Relaxed structures from a DFT study of an adlayer of C6H6 on Si/Ti-terminated C54-TiSi2(131) (axes a < b < c)

They can include metastable forms and reference structures, such as a clean host or a free molecule. Learned potentials proposed many of the starting structures, and made any amorphous part.

A slab (C18H18Si48Ti24), relaxed in rev-vdW-DF2 with the first 36 atoms held:
108
Lattice="11.2998 0 0 -0.3276 9.7828 0 0 0 27.5" pbc="T T F"
Ti 2.534 0.134 6.02
Si -0.004 1.211 6
Si 8.731 2.317 6.04
Ti 6.192 3.394 6.02
Si 3.653 4.472 6
Si 1.088 5.578 6.04
Ti 9.849 6.655 6.02
Si 7.311 7.733 6
Si 4.746 8.839 6.04
Si 6.667 0.95 6.575
Si 4.103 2.057 6.615
Ti 1.564 3.134 6.595
Si 10.325 4.211 6.575
Si 7.76 5.317 6.615
Ti 5.221 6.395 6.595
Si 2.682 7.472 6.575
Si 0.117 8.578 6.615
Ti 8.879 9.656 6.595
Si 4.083 0.167 8.302
Si 1.518 1.274 8.342
Ti 10.279 2.351 8.322
Si 7.74 3.428 8.302
Si 5.175 4.535 8.342
Ti 2.636 5.612 8.322
Si 0.098 6.689 8.302
Si 8.832 7.796 8.342
Ti 6.294 8.873 8.322
Si 8.189 1.013 8.918
Ti 5.651 2.09 8.898
Si 3.112 3.168 8.878
Si 0.547 4.274 8.918
Ti 9.308 5.351 8.898
Si 6.769 6.428 8.878
Si 4.204 7.535 8.918
Ti 1.666 8.612 8.898
Si 10.427 9.69 8.878
Si 0.525 2.383 10.623
Si 4.18 5.648 10.628
Si 7.832 8.897 10.621
Si 5.596 0.264 10.696
Ti 3.051 1.338 10.672
Si 9.245 3.522 10.691
Ti 6.711 4.592 10.69
Si 1.615 6.779 10.676
Ti 10.363 7.851 10.67
Ti 9.744 1.026 11.143
Si 7.215 2.146 11.21
Ti 2.085 4.296 11.17
Si 10.876 5.409 11.181
Ti 5.749 7.566 11.216
Si 3.242 8.683 11.189
Si 4.635 3.241 11.278
Si 8.273 6.513 11.314
Si 0.641 9.772 11.267
Ti 7.141 0.254 12.886
Si 4.669 1.299 12.918
Ti 10.791 3.533 12.863
Si 8.347 4.51 12.933
Ti 3.148 6.809 12.871
Si 0.703 7.794 12.87
Si 1.991 2.48 13.01
Si 5.611 5.738 12.98
Si 9.271 9.005 12.963
Si 11.25 1.041 13.412
Si 8.845 2 13.445
Si 3.544 4.352 13.381
Ti 2.539 0.004 13.506
Si 1.126 5.341 13.496
Ti 9.88 6.527 13.511
Si 7.273 7.569 13.507
Si 4.757 8.639 13.524
Ti 6.158 3.311 13.83
H 10.993 7.327 15.311
H 1.125 9.081 15.366
H 6.738 0.893 15.838
H 4.336 1.593 15.79
C 6.475 1.955 15.832
C 5.122 2.345 15.793
C 4.784 3.717 15.816
C 7.156 4.304 15.81
C 5.8 4.702 15.776
H 7.939 5.059 15.825
H 5.541 5.762 15.791
C 7.484 2.94 15.885
H 3.739 4.011 15.921
H 8.531 2.641 15.953
H 9.107 8.815 15.963
H 0.777 1.569 16.12
C 10.273 6.998 16.091
C 1.722 9.605 16.141
H 3.106 7.965 16.393
H 0.001 5.133 16.45
C 9.252 7.869 16.492
C 1.62 1.072 16.608
C 10.496 5.796 16.777
C 2.787 8.941 16.763
C 8.438 7.523 17.573
C 2.264 1.66 17.698
C 9.689 5.466 17.866
H 7.63 8.19 17.881
C 3.427 9.537 17.851
H 1.936 2.636 18.062
C 3.328 1.001 18.317
C 8.66 6.327 18.258
H 4.261 9.027 18.338
H 9.855 4.531 18.405
H 8.022 6.058 19.102
H 3.834 1.465 19.165

A slab (C18H18Si48Ti24), relaxed in rev-vdW-DF2 with the first 36 atoms held:
108
Lattice="11.2998 0 0 -0.3276 9.7828 0 0 0 27.5" pbc="T T F"
Ti 2.534 0.134 6.02
Si -0.004 1.211 6
Si 8.731 2.317 6.04
Ti 6.192 3.394 6.02
Si 3.653 4.472 6
Si 1.088 5.578 6.04
Ti 9.849 6.655 6.02
Si 7.311 7.733 6
Si 4.746 8.839 6.04
Si 6.667 0.95 6.575
Si 4.103 2.057 6.615
Ti 1.564 3.134 6.595
Si 10.325 4.211 6.575
Si 7.76 5.317 6.615
Ti 5.221 6.395 6.595
Si 2.682 7.472 6.575
Si 0.117 8.578 6.615
Ti 8.879 9.656 6.595
Si 4.083 0.167 8.302
Si 1.518 1.274 8.342
Ti 10.279 2.351 8.322
Si 7.74 3.428 8.302
Si 5.175 4.535 8.342
Ti 2.636 5.612 8.322
Si 0.098 6.689 8.302
Si 8.832 7.796 8.342
Ti 6.294 8.873 8.322
Si 8.189 1.013 8.918
Ti 5.651 2.09 8.898
Si 3.112 3.168 8.878
Si 0.547 4.274 8.918
Ti 9.308 5.351 8.898
Si 6.769 6.428 8.878
Si 4.204 7.535 8.918
Ti 1.666 8.612 8.898
Si 10.427 9.69 8.878
Si 0.519 2.385 10.625
Si 4.176 5.646 10.624
Si 7.834 8.906 10.624
Si 5.601 0.26 10.684
Ti 3.049 1.334 10.68
Si 9.258 3.522 10.685
Ti 6.706 4.595 10.682
Si 1.615 6.782 10.685
Ti 10.363 7.856 10.682
Ti 9.736 1.035 11.18
Si 7.227 2.152 11.186
Ti 2.093 4.297 11.182
Si 10.884 5.413 11.187
Ti 5.75 7.558 11.184
Si 3.242 8.674 11.187
Si 4.619 3.256 11.295
Si 8.277 6.516 11.297
Si 0.636 9.777 11.294
Ti 7.134 0.282 12.875
Si 4.684 1.278 12.9
Ti 10.793 3.543 12.877
Si 8.342 4.538 12.907
Ti 3.15 6.804 12.877
Si 0.7 7.802 12.908
Si 1.976 2.473 12.973
Si 5.632 5.729 12.973
Si 9.287 8.993 12.973
Ti 2.558 0.009 13.526
Si 11.222 1.063 13.459
Si 8.778 2.079 13.484
Ti 6.215 3.264 13.527
Si 3.577 4.328 13.467
Si 1.133 5.344 13.486
Ti 9.873 6.528 13.528
Si 7.236 7.586 13.465
Si 4.789 8.605 13.489
H 5.033 2.642 15.418
H 8.74 5.887 15.431
H 1.118 9.151 15.423
H 1.202 1.784 15.996
C 5.878 3.078 15.987
H 5.005 5.058 16.037
C 9.552 6.382 15.999
H 8.568 8.31 16.002
C 1.91 9.666 16.004
H 6.929 1.194 16.136
H 10.709 4.566 16.197
H 3.108 7.878 16.221
C 2.061 1.225 16.376
C 6.912 2.243 16.438
C 5.825 4.424 16.381
C 9.419 7.731 16.367
C 10.626 5.617 16.48
C 2.992 8.925 16.506
C 6.803 4.927 17.244
C 10.356 8.305 17.229
C 2.965 1.82 17.261
C 7.888 2.756 17.295
C 0.259 6.2 17.338
C 3.891 9.529 17.387
H 2.836 2.865 17.549
H 10.262 9.355 17.515
H 8.698 2.113 17.645
H 6.77 5.973 17.555
C 7.824 4.091 17.702
H 1.099 5.611 17.714
C 0.116 7.538 17.717
C 4.033 1.078 17.768
H 4.737 8.959 17.778
H 8.586 4.489 18.375
H 0.846 7.992 18.39
H 4.737 1.547 18.459

A slab (C24H24Si48Ti24), relaxed in rev-vdW-DF2 with the first 36 atoms held:
120
Lattice="11.2998 0 0 -0.3276 9.7828 0 0 0 27.5" pbc="T T F"
Ti 2.534 0.134 6.02
Si -0.004 1.211 6
Si 8.731 2.317 6.04
Ti 6.192 3.394 6.02
Si 3.653 4.472 6
Si 1.088 5.578 6.04
Ti 9.849 6.655 6.02
Si 7.311 7.733 6
Si 4.746 8.839 6.04
Si 6.667 0.95 6.575
Si 4.103 2.057 6.615
Ti 1.564 3.134 6.595
Si 10.325 4.211 6.575
Si 7.76 5.317 6.615
Ti 5.221 6.395 6.595
Si 2.682 7.472 6.575
Si 0.117 8.578 6.615
Ti 8.879 9.656 6.595
Si 4.083 0.167 8.302
Si 1.518 1.274 8.342
Ti 10.279 2.351 8.322
Si 7.74 3.428 8.302
Si 5.175 4.535 8.342
Ti 2.636 5.612 8.322
Si 0.098 6.689 8.302
Si 8.832 7.796 8.342
Ti 6.294 8.873 8.322
Si 8.189 1.013 8.918
Ti 5.651 2.09 8.898
Si 3.112 3.168 8.878
Si 0.547 4.274 8.918
Ti 9.308 5.351 8.898
Si 6.769 6.428 8.878
Si 4.204 7.535 8.918
Ti 1.666 8.612 8.898
Si 10.427 9.69 8.878
Si 9.249 3.485 10.648
Ti 6.72 4.569 10.593
Si 4.211 5.66 10.598
Si 7.814 8.901 10.604
Si 5.577 0.267 10.696
Ti 3.043 1.332 10.703
Si 0.509 2.42 10.659
Si 1.611 6.777 10.668
Ti 10.344 7.848 10.707
Si 10.841 5.372 11.142
Ti 9.716 1.026 11.202
Si 7.199 2.152 11.189
Si 8.258 6.496 11.2
Si 3.188 8.677 11.169
Si 0.932 0.015 11.254
Si 4.638 3.266 11.258
Ti 2.099 4.331 11.253
Ti 5.726 7.606 11.387
Ti 7.145 0.276 12.844
Si 8.24 4.585 12.798
Ti 3.243 6.815 12.833
Si 5.775 5.625 12.879
Si 4.672 1.309 12.989
Si 2.013 2.494 12.983
Si 0.676 7.904 12.97
Si 9.277 8.977 13.01
Ti 10.765 3.65 13.079
Si 11.246 1.043 13.365
Si 8.692 2.135 13.424
Si 3.732 4.295 13.354
Si 1.142 5.582 13.393
Ti 9.921 6.444 13.426
Ti 2.487 0.08 13.458
Ti 6.213 3.245 13.519
Si 7.395 7.505 13.539
Si 4.65 8.755 13.661
C 9.785 4.799 15.256
H 4.782 6.857 15.268
H 8.738 4.539 15.385
C 1.229 5.44 15.432
C 6.781 7.691 15.388
C 5.255 7.848 15.406
C 10.743 3.73 15.507
C 0.788 4.037 15.546
H 5.731 2.127 15.554
H 1.868 9.213 15.592
C 10.166 6.119 15.73
H 10.399 2.739 15.797
H 1.524 3.265 15.77
H 2.229 5.65 15.825
C 0.207 6.447 15.765
H 8.518 9.037 15.81
H 7.074 6.751 15.906
C 7.464 8.852 16.042
H 3.853 3.659 16.142
H 9.408 6.809 16.112
H 0.535 7.414 16.142
H 10.744 9.268 16.147
C 5.916 3.024 16.177
C 1.808 0.192 16.303
H 8.008 2.581 16.43
C 4.847 3.855 16.546
C 4.718 8.486 16.618
C 0.46 0.147 16.676
H 3.74 1.082 16.658
C 7.188 3.244 16.714
C 2.689 1.062 16.947
H 3.675 8.292 16.887
C 6.84 9.598 16.989
C 5.06 4.912 17.43
C 5.473 9.328 17.37
H 7.709 0.612 17.503
C 7.397 4.299 17.607
C 0.002 0.96 17.712
H 4.234 5.569 17.711
H 10.252 0.917 18.011
C 2.222 1.885 17.974
H 8.395 4.477 18.015
C 6.337 5.137 17.955
H 5.379 0.043 18.246
C 0.883 1.829 18.361
H 2.911 2.57 18.474
H 6.502 5.975 18.634
H 0.521 2.469 19.169

A slab (C24H24Si48Ti24), relaxed in rev-vdW-DF2 with the first 36 atoms held:
120
Lattice="11.2998 0 0 -0.3276 9.7828 0 0 0 27.5" pbc="T T F"
Ti 2.534 0.134 6.02
Si -0.004 1.211 6
Si 8.731 2.317 6.04
Ti 6.192 3.394 6.02
Si 3.653 4.472 6
Si 1.088 5.578 6.04
Ti 9.849 6.655 6.02
Si 7.311 7.733 6
Si 4.746 8.839 6.04
Si 6.667 0.95 6.575
Si 4.103 2.057 6.615
Ti 1.564 3.134 6.595
Si 10.325 4.211 6.575
Si 7.76 5.317 6.615
Ti 5.221 6.395 6.595
Si 2.682 7.472 6.575
Si 0.117 8.578 6.615
Ti 8.879 9.656 6.595
Si 4.083 0.167 8.302
Si 1.518 1.274 8.342
Ti 10.279 2.351 8.322
Si 7.74 3.428 8.302
Si 5.175 4.535 8.342
Ti 2.636 5.612 8.322
Si 0.098 6.689 8.302
Si 8.832 7.796 8.342
Ti 6.294 8.873 8.322
Si 8.189 1.013 8.918
Ti 5.651 2.09 8.898
Si 3.112 3.168 8.878
Si 0.547 4.274 8.918
Ti 9.308 5.351 8.898
Si 6.769 6.428 8.878
Si 4.204 7.535 8.918
Ti 1.666 8.612 8.898
Si 10.427 9.69 8.878
Si 0.512 2.391 10.623
Si 4.207 5.669 10.623
Ti 10.366 7.83 10.649
Si 7.823 8.887 10.618
Si 5.579 0.263 10.68
Ti 3.044 1.341 10.705
Si 9.255 3.517 10.684
Ti 6.706 4.597 10.691
Si 1.607 6.764 10.653
Ti 9.726 1.037 11.182
Si 7.212 2.149 11.181
Ti 2.106 4.301 11.168
Si 10.893 5.394 11.183
Si 8.306 6.486 11.249
Si 3.189 8.668 11.151
Si 4.619 3.279 11.292
Si 0.61 9.774 11.26
Ti 5.733 7.604 11.406
Ti 3.142 6.778 12.837
Ti 7.16 0.246 12.871
Si 4.658 1.295 12.924
Ti 10.783 3.544 12.886
Si 8.321 4.561 12.929
Si 0.698 7.787 12.877
Si 9.362 8.937 12.884
Si 1.969 2.516 13.002
Si 5.678 5.7 13.063
Ti 2.469 0.021 13.434
Si 11.23 1.054 13.415
Si 8.758 2.107 13.444
Ti 6.218 3.252 13.516
Si 3.603 4.319 13.479
Si 1.168 5.304 13.474
Ti 9.921 6.48 13.513
Si 7.445 7.579 13.606
Si 4.548 8.72 13.598
H 7.387 0.203 14.828
C 6.88 8.89 15.102
H 5.682 2.079 15.278
C 5.404 8.662 15.357
H 9.687 7.423 15.692
H 2.981 0.984 15.762
H 4.958 9.548 15.868
H 0.589 1.644 15.996
H 8.689 5.163 16.035
C 10.326 6.585 16.014
H 4.247 6.888 16.086
H 0.807 7.802 16.127
C 5.839 2.67 16.209
C 9.753 5.323 16.233
C 5.194 7.432 16.175
H 3.768 3.273 16.308
C 0.373 6.818 16.314
C 7.741 8.679 16.285
H 7.929 2.151 16.364
H 8.689 9.225 16.351
C 2.366 0.558 16.574
C 1.034 0.957 16.719
C 10.546 4.292 16.75
C 4.726 3.245 16.833
C 1.149 5.79 16.848
C 7.076 2.624 16.859
H 10.115 3.301 16.907
C 0.584 4.53 17.065
H 2.2 5.97 17.084
C 6.138 7.036 17.069
C 7.368 7.777 17.231
H 3.665 9.187 17.426
H 1.195 3.719 17.469
C 2.621 9.486 17.517
H 5.967 6.154 17.688
C 0.275 0.477 17.79
H 10.529 0.776 17.897
C 7.201 3.167 18.139
C 4.853 3.766 18.119
H 8.019 7.562 18.081
H 3.985 4.206 18.617
C 1.863 9.02 18.592
H 8.164 3.141 18.653
C 0.525 9.398 18.724
C 6.089 3.725 18.77
H 2.318 8.352 19.326
H -0.07 9.02 19.558
H 6.185 4.133 19.779

A slab (C24H24Si48Ti24), relaxed in rev-vdW-DF2 with the first 36 atoms held:
120
Lattice="11.2998 0 0 -0.3276 9.7828 0 0 0 27.5" pbc="T T F"
Ti 2.534 0.134 6.02
Si -0.004 1.211 6
Si 8.731 2.317 6.04
Ti 6.192 3.394 6.02
Si 3.653 4.472 6
Si 1.088 5.578 6.04
Ti 9.849 6.655 6.02
Si 7.311 7.733 6
Si 4.746 8.839 6.04
Si 6.667 0.95 6.575
Si 4.103 2.057 6.615
Ti 1.564 3.134 6.595
Si 10.325 4.211 6.575
Si 7.76 5.317 6.615
Ti 5.221 6.395 6.595
Si 2.682 7.472 6.575
Si 0.117 8.578 6.615
Ti 8.879 9.656 6.595
Si 4.083 0.167 8.302
Si 1.518 1.274 8.342
Ti 10.279 2.351 8.322
Si 7.74 3.428 8.302
Si 5.175 4.535 8.342
Ti 2.636 5.612 8.322
Si 0.098 6.689 8.302
Si 8.832 7.796 8.342
Ti 6.294 8.873 8.322
Si 8.189 1.013 8.918
Ti 5.651 2.09 8.898
Si 3.112 3.168 8.878
Si 0.547 4.274 8.918
Ti 9.308 5.351 8.898
Si 6.769 6.428 8.878
Si 4.204 7.535 8.918
Ti 1.666 8.612 8.898
Si 10.427 9.69 8.878
Si 9.248 3.485 10.648
Ti 6.719 4.57 10.595
Si 4.211 5.661 10.599
Si 7.814 8.902 10.604
Si 5.578 0.268 10.696
Ti 3.043 1.333 10.704
Si 0.508 2.419 10.659
Si 1.611 6.777 10.668
Ti 10.345 7.847 10.706
Si 10.841 5.371 11.142
Ti 9.716 1.028 11.204
Si 7.198 2.153 11.191
Si 8.259 6.497 11.198
Si 3.189 8.678 11.167
Si 0.932 0.015 11.253
Si 4.638 3.265 11.256
Ti 2.098 4.33 11.251
Ti 5.727 7.606 11.386
Ti 7.146 0.277 12.846
Si 8.24 4.586 12.798
Ti 3.242 6.817 12.831
Si 5.775 5.63 12.885
Si 4.671 1.312 12.994
Si 2.013 2.496 12.986
Si 0.678 7.902 12.972
Si 9.279 8.974 13.003
Ti 10.764 3.65 13.081
Si 3.731 4.298 13.346
Si 11.248 1.044 13.362
Si 8.688 2.14 13.426
Si 1.144 5.579 13.394
Ti 9.922 6.445 13.425
Ti 2.488 0.079 13.454
Ti 6.211 3.247 13.521
Si 7.397 7.504 13.54
Si 4.649 8.758 13.657
C 9.781 4.81 15.261
H 4.786 6.876 15.284
H 8.73 4.562 15.388
C 1.231 5.422 15.433
C 6.785 7.717 15.387
C 5.259 7.87 15.407
C 10.727 3.73 15.508
C 0.776 4.022 15.545
H 5.785 2.087 15.578
H 1.882 9.238 15.631
C 10.177 6.126 15.733
H 10.373 2.744 15.8
H 1.502 3.242 15.773
H 2.234 5.62 15.824
C 0.221 6.438 15.771
H 8.518 9.076 15.778
H 7.084 6.788 15.921
C 7.464 8.894 16.013
H 3.798 3.499 16.098
H 9.427 6.826 16.112
H 0.561 7.402 16.146
H 10.735 9.23 16.085
C 5.898 3.011 16.177
C 1.776 0.187 16.344
H 8.012 2.72 16.478
C 4.769 3.776 16.507
C 4.722 8.527 16.608
C 0.414 0.112 16.656
C 7.144 3.335 16.725
H 3.673 1.101 16.802
H 3.684 8.328 16.89
C 6.839 9.66 16.943
C 2.611 1.059 17.044
C 5.476 9.391 17.338
H 7.705 0.691 17.434
C 4.895 4.868 17.366
C 7.266 4.428 17.587
H 4.018 5.468 17.622
C 11.194 0.899 17.683
H 10.134 0.83 17.935
C 6.144 5.196 17.9
H 8.242 4.687 18.004
C 2.082 1.86 18.06
H 5.387 0.119 18.209
C 0.728 1.775 18.384
H 2.734 2.55 18.6
H 6.239 6.062 18.559
H 0.317 2.395 19.183

A slab (C24H24Si48Ti24), relaxed in rev-vdW-DF2 with the first 36 atoms held:
120
Lattice="11.2998 0 0 -0.3276 9.7828 0 0 0 27.5" pbc="T T F"
Ti 2.534 0.134 6.02
Si -0.004 1.211 6
Si 8.731 2.317 6.04
Ti 6.192 3.394 6.02
Si 3.653 4.472 6
Si 1.088 5.578 6.04
Ti 9.849 6.655 6.02
Si 7.311 7.733 6
Si 4.746 8.839 6.04
Si 6.667 0.95 6.575
Si 4.103 2.057 6.615
Ti 1.564 3.134 6.595
Si 10.325 4.211 6.575
Si 7.76 5.317 6.615
Ti 5.221 6.395 6.595
Si 2.682 7.472 6.575
Si 0.117 8.578 6.615
Ti 8.879 9.656 6.595
Si 4.083 0.167 8.302
Si 1.518 1.274 8.342
Ti 10.279 2.351 8.322
Si 7.74 3.428 8.302
Si 5.175 4.535 8.342
Ti 2.636 5.612 8.322
Si 0.098 6.689 8.302
Si 8.832 7.796 8.342
Ti 6.294 8.873 8.322
Si 8.189 1.013 8.918
Ti 5.651 2.09 8.898
Si 3.112 3.168 8.878
Si 0.547 4.274 8.918
Ti 9.308 5.351 8.898
Si 6.769 6.428 8.878
Si 4.204 7.535 8.918
Ti 1.666 8.612 8.898
Si 10.427 9.69 8.878
Si 9.248 3.485 10.648
Ti 6.72 4.569 10.593
Si 4.211 5.661 10.599
Si 7.814 8.902 10.604
Si 5.577 0.268 10.696
Ti 3.043 1.333 10.704
Si 0.509 2.42 10.659
Si 1.611 6.777 10.668
Ti 10.345 7.848 10.707
Si 10.841 5.372 11.141
Ti 9.717 1.027 11.203
Si 7.199 2.153 11.19
Si 8.258 6.496 11.2
Si 3.189 8.678 11.168
Si 0.932 0.016 11.255
Si 4.638 3.266 11.258
Ti 2.099 4.332 11.253
Ti 5.726 7.606 11.386
Ti 7.146 0.277 12.844
Si 8.24 4.585 12.798
Ti 3.243 6.816 12.833
Si 5.774 5.627 12.88
Si 4.673 1.311 12.993
Si 2.013 2.494 12.984
Si 0.676 7.905 12.971
Si 9.277 8.976 13.008
Ti 10.765 3.651 13.08
Si 11.246 1.044 13.367
Si 8.691 2.136 13.425
Si 3.732 4.296 13.354
Si 1.142 5.583 13.393
Ti 9.922 6.445 13.426
Ti 2.488 0.08 13.457
Ti 6.214 3.246 13.519
Si 7.396 7.505 13.539
Si 4.65 8.757 13.659
C 9.786 4.801 15.257
H 4.781 6.864 15.273
H 8.739 4.54 15.386
C 1.23 5.446 15.432
C 6.782 7.696 15.388
C 5.256 7.855 15.406
C 10.745 3.733 15.509
C 0.79 4.042 15.549
H 5.761 2.122 15.565
H 1.862 9.236 15.611
C 10.166 6.122 15.729
H 10.402 2.742 15.799
H 1.527 3.271 15.774
H 2.229 5.657 15.825
C 0.206 6.453 15.763
H 8.521 9.041 15.803
H 7.074 6.757 15.909
C 7.466 8.859 16.036
H 3.86 3.634 16.131
H 9.407 6.812 16.109
H 0.533 7.421 16.136
C 5.93 3.026 16.182
H 10.739 9.282 16.172
C 1.802 0.209 16.327
H 8.026 2.609 16.454
C 4.849 3.845 16.54
C 4.719 8.5 16.614
C 0.455 0.161 16.701
H 3.733 1.101 16.682
C 7.196 3.264 16.728
H 3.677 8.309 16.885
C 2.683 1.079 16.972
C 6.843 9.611 16.979
C 5.043 4.91 17.419
C 5.476 9.345 17.361
H 7.714 0.628 17.488
C 7.386 4.327 17.616
C -0.004 0.973 17.738
H 4.207 5.558 17.691
H 10.247 0.927 18.038
C 2.215 1.901 18
H 8.379 4.519 18.029
C 6.313 5.153 17.951
H 5.383 0.066 18.235
C 0.876 1.843 18.388
H 2.903 2.586 18.5
H 6.463 5.997 18.628
H 0.514 2.481 19.196
